Relaxed crystal structures

SrGeO3 (Pm-3m), relaxed in HSEsol:
{"group": "Pm-3m", "cell": {"a": 3.764}, "sites": [["Sr", "1a", 0, 0, 0], ["Ge", "1b", 0.5, 0.5, 0.5], ["O", "3c", 0, 0.5, 0.5]]}
